Relaxed point defects in AgGaS2 (I-42d)

Each is one defect in a periodic cell, named by the atoms that it adds and removes. Nearby atoms may have rearranged, and its site needn't be the most stable one. Unless it was free, the lattice is the bulk crystal's, which may come from another functional.

Zn in place of one Ga atom (Ag12Ga11S24Zn, charge -1), relaxed in r2SCAN+rVV10:
48
Lattice="-8.6041 2.868 -5.1567 -2.868 8.6041 5.1567 2.868 8.6041 -5.1567" pbc="T T T"
Ag -5.735 11.48 -10.289
Ag -5.743 8.593 -7.722
Ga -2.88 11.424 -7.74
Ag -5.754 14.313 -7.729
S -4.3 10.246 -6.489
S -7.2 12.703 -6.458
S -7.188 6.953 -6.436
Ga -5.731 5.742 -5.161
Ag -2.921 8.621 -5.183
Zn -5.742 11.466 -5.161
Ga -0.021 11.471 -5.162
Ag -8.594 14.332 -5.164
Ga -5.733 17.182 -5.161
Ag -8.607 8.631 -5.113
Ag -2.861 14.312 -5.102
S -6.931 4.3 -3.876
S -4.532 7.169 -3.855
S 1.208 7.176 -3.857
S -1.241 10.031 -3.897
S -6.941 15.765 -3.861
S -6.961 10.013 -3.845
S -4.507 12.907 -3.845
Ag -2.875 5.736 -2.574
Ga -5.786 8.599 -2.579
Ga 0.007 8.65 -2.575
Ag -8.588 11.458 -2.571
Ag -2.871 11.472 -2.583
Ga -5.693 14.325 -2.597
Ga 0.004 14.331 -2.571
Ag -2.883 17.197 -2.582
S -1.444 1.65 -1.294
S -4.306 4.073 -1.31
S -7.172 7.344 -1.274
S -1.434 7.394 -1.308
S -10.044 9.811 -1.274
S -4.306 9.799 -1.293
S -7.17 13.142 -1.301
S -1.435 13.128 -1.28
S -4.311 15.57 -1.264
Ga -2.861 8.603 -0.013
Ag -5.718 11.492 -0.024
Ga -2.863 14.359 -0.002
S -7.369 10.037 1.249
S -1.664 4.298 1.281
S -4.068 7.169 1.292
S -1.652 10.031 1.298
S -4.073 12.909 1.286
Ga -2.867 11.466 2.579

Zn in place of one Ga atom (Ag12Ga11S24Zn, charge +1), relaxed in r2SCAN+rVV10:
48
Lattice="-8.6041 2.868 -5.1567 -2.868 8.6041 5.1567 2.868 8.6041 -5.1567" pbc="T T T"
Ag -5.744 8.583 -7.74
Ga -2.867 11.432 -7.723
S -4.314 10.232 -6.477
S -7.184 12.728 -6.476
S -7.174 6.957 -6.433
Ag -2.913 8.627 -5.214
Zn -5.749 11.481 -5.15
Ga -0.012 11.455 -5.162
Ga -5.734 5.728 -5.146
Ag -8.608 8.598 -5.126
Ag -2.893 14.316 -5.114
Ga -5.733 17.2 -5.146
S -6.955 4.295 -3.851
S -4.514 7.175 -3.867
S 1.237 7.178 -3.858
S -6.99 10.014 -3.854
S -1.255 10.027 -3.886
S -6.953 15.764 -3.861
S -4.505 12.917 -3.832
Ag -8.63 5.736 -2.603
Ag -2.901 5.738 -2.581
Ga -5.767 8.605 -2.586
Ga 0.011 8.628 -2.572
Ag -8.599 11.448 -2.588
Ag -2.871 11.497 -2.603
Ga -5.708 14.341 -2.562
Ag -2.89 17.182 -2.588
S -1.44 1.627 -1.286
S -4.311 4.088 -1.282
S -7.17 7.347 -1.273
S -1.421 7.372 -1.299
S -10.032 9.822 -1.292
S -4.295 9.827 -1.312
S -7.173 13.115 -1.29
S -1.425 13.125 -1.284
S -4.305 15.576 -1.241
Ga -2.852 8.612 -0.019
Ag 0.002 11.447 -0.021
Ag -11.458 11.462 -0.001
Ag -5.706 11.472 -0.018
Ga -2.862 14.345 0.023
S -1.654 4.295 1.282
S -4.083 7.179 1.266
S -7.36 10.044 1.262
S -1.638 10.037 1.3
S -4.085 12.909 1.31
Ga -2.87 5.747 2.572
Ga -2.874 11.463 2.596

Zn in place of one Ga atom (Ag12Ga11S24Zn, atomic moments summing to 0.8 μB), relaxed in r2SCAN+rVV10:
48
Lattice="-8.6041 2.868 -5.1567 -2.868 8.6041 5.1567 2.868 8.6041 -5.1567" pbc="T T T"
Ag -5.765 14.335 -7.755
Ag -5.759 8.583 -7.739
Ga -2.876 11.425 -7.737
S -4.318 10.238 -6.494
S -7.193 12.716 -6.479
S -7.19 6.953 -6.434
Ga -5.738 5.734 -5.157
Ag -2.927 8.632 -5.212
Zn -5.75 11.471 -5.16
Ga -0.023 11.458 -5.168
Ga -5.742 17.193 -5.154
Ag -8.599 2.873 -5.147
Ag -2.889 14.32 -5.11
S -6.946 4.297 -3.863
S -4.527 7.175 -3.87
S 1.216 7.177 -3.865
S -6.984 10.011 -3.86
S -1.257 10.025 -3.896
S -6.953 15.762 -3.864
S -4.515 12.914 -3.84
Ag -2.902 5.742 -2.579
Ga -5.78 8.604 -2.592
Ga 0.004 8.633 -2.578
Ag -8.598 11.455 -2.582
Ag -2.872 11.493 -2.599
Ga -5.709 14.336 -2.575
Ag -2.891 17.187 -2.586
S -1.45 1.637 -1.294
S -4.318 4.08 -1.295
S -7.177 7.349 -1.278
S -1.434 7.384 -1.306
S -10.045 9.816 -1.286
S -4.306 9.817 -1.315
S -7.179 13.13 -1.298
S -1.435 13.126 -1.285
S -4.311 15.571 -1.251
Ag -0.022 5.747 0.037
Ga -2.865 8.614 -0.023
Ag 0.001 11.447 -0.014
Ag -5.715 11.485 -0.023
Ga -2.87 14.346 0.011
S -1.671 4.293 1.281
S -4.081 7.174 1.268
S -7.369 10.039 1.251
S -1.655 10.034 1.296
S -4.088 12.911 1.301
Ga -2.875 5.741 2.576
Ga -2.88 11.465 2.585
